Relaxed structures: Sr2AlNbO6

In Sr2AlNbO6, one Nb atom in 4 was replaced by Co, Ni or Pd. All runs used one cell of 40 atoms, in which the atoms and the lattice relaxed.

Co substituting for Nb in Sr2AlNbO6 (Fm-3m), 1 in 4, spin-polarized, relaxed in r2SCAN:
{"group": "Pm-3m", "cell": {"a": 7.731}, "sites": [["Al", "1a", 0, 0, 0], ["Al", "3c", 0, 0.5, 0.5], ["Co", "1b", 0.5, 0.5, 0.5], ["Nb", "3d", 0, 0, 0.5], ["O", "6e", 0, 0, 0.2465], ["O", "6f", 0.2571, 0.5, 0.5], ["O", "12h", 0, 0.257, 0.5], ["Sr", "8g", 0.2558, 0.2558, 0.2558]]}

Co substituting for Nb in Sr2AlNbO6 (Fm-3m), 1 in 4, spin-polarized, relaxed in PBEsol:
{"group": "Pm-3m", "cell": {"a": 7.709}, "sites": [["Al", "1a", 0, 0, 0], ["Al", "3c", 0, 0.5, 0.5], ["Co", "1b", 0.5, 0.5, 0.5], ["Nb", "3d", 0, 0, 0.5], ["O", "6e", 0, 0, 0.2465], ["O", "6f", 0.2569, 0.5, 0.5], ["O", "12h", 0, 0.2569, 0.5], ["Sr", "8g", 0.256, 0.256, 0.256]]}

Co substituting for Nb in Sr2AlNbO6 (Fm-3m), 1 in 4, spin-polarized, relaxed in r2SCAN+rVV10:
{"group": "Pm-3m", "cell": {"a": 7.711}, "sites": [["Al", "1a", 0, 0, 0], ["Al", "3c", 0, 0.5, 0.5], ["Co", "1b", 0.5, 0.5, 0.5], ["Nb", "3d", 0, 0, 0.5], ["O", "6e", 0, 0, 0.2462], ["O", "6f", 0.257, 0.5, 0.5], ["O", "12h", 0, 0.2571, 0.5], ["Sr", "8g", 0.2557, 0.2557, 0.2557]]}

Ni substituting for Nb in Sr2AlNbO6 (Fm-3m), 1 in 4, spin-polarized, relaxed in r2SCAN:
{"group": "Pm-3m", "cell": {"a": 7.736}, "sites": [["Al", "1a", 0, 0, 0], ["Al", "3c", 0, 0.5, 0.5], ["Nb", "3d", 0, 0, 0.5], ["Ni", "1b", 0.5, 0.5, 0.5], ["O", "6e", 0, 0, 0.2464], ["O", "6f", 0.2543, 0.5, 0.5], ["O", "12h", 0, 0.2566, 0.5], ["Sr", "8g", 0.2577, 0.2577, 0.2577]]}

Ni substituting for Nb in Sr2AlNbO6 (Fm-3m), 1 in 4, spin-polarized, relaxed in PBEsol:
{"group": "Pm-3m", "cell": {"a": 7.713}, "sites": [["Al", "1a", 0, 0, 0], ["Al", "3c", 0, 0.5, 0.5], ["Nb", "3d", 0, 0, 0.5], ["Ni", "1b", 0.5, 0.5, 0.5], ["O", "6e", 0, 0, 0.2464], ["O", "6f", 0.2545, 0.5, 0.5], ["O", "12h", 0, 0.2565, 0.5], ["Sr", "8g", 0.258, 0.258, 0.258]]}

Ni substituting for Nb in Sr2AlNbO6 (Fm-3m), 1 in 4, spin-polarized, relaxed in r2SCAN+rVV10:
{"group": "Pm-3m", "cell": {"a": 7.715}, "sites": [["Al", "1a", 0, 0, 0], ["Al", "3c", 0, 0.5, 0.5], ["Nb", "3d", 0, 0, 0.5], ["Ni", "1b", 0.5, 0.5, 0.5], ["O", "6e", 0, 0, 0.2461], ["O", "6f", 0.2544, 0.5, 0.5], ["O", "12h", 0, 0.2568, 0.5], ["Sr", "8g", 0.2574, 0.2574, 0.2574]]}

Pd substituting for Nb in Sr2AlNbO6 (Fm-3m), 1 in 4, spin-polarized, relaxed in r2SCAN:
{"group": "Pm-3m", "cell": {"a": 7.772}, "sites": [["Al", "1a", 0, 0, 0], ["Al", "3c", 0, 0.5, 0.5], ["Nb", "3d", 0, 0, 0.5], ["O", "6e", 0, 0, 0.2461], ["O", "6f", 0.2454, 0.5, 0.5], ["O", "12h", 0, 0.2554, 0.5], ["Pd", "1b", 0.5, 0.5, 0.5], ["Sr", "8g", 0.2548, 0.2548, 0.2548]]}

Pd substituting for Nb in Sr2AlNbO6 (Fm-3m), 1 in 4, spin-polarized, relaxed in PBEsol:
{"group": "Pm-3m", "cell": {"a": 7.748}, "sites": [["Al", "1a", 0, 0, 0], ["Al", "3c", 0, 0.5, 0.5], ["Nb", "3d", 0, 0, 0.5], ["O", "6e", 0, 0, 0.2462], ["O", "6f", 0.246, 0.5, 0.5], ["O", "12h", 0, 0.2554, 0.5], ["Pd", "1b", 0.5, 0.5, 0.5], ["Sr", "8g", 0.255, 0.255, 0.255]]}

Pd substituting for Nb in Sr2AlNbO6 (Fm-3m), 1 in 4, spin-polarized, relaxed in r2SCAN+rVV10:
{"group": "Pm-3m", "cell": {"a": 7.751}, "sites": [["Al", "1a", 0, 0, 0], ["Al", "3c", 0, 0.5, 0.5], ["Nb", "3d", 0, 0, 0.5], ["O", "6e", 0, 0, 0.2459], ["O", "6f", 0.2454, 0.5, 0.5], ["O", "12h", 0, 0.2556, 0.5], ["Pd", "1b", 0.5, 0.5, 0.5], ["Sr", "8g", 0.2547, 0.2547, 0.2547]]}
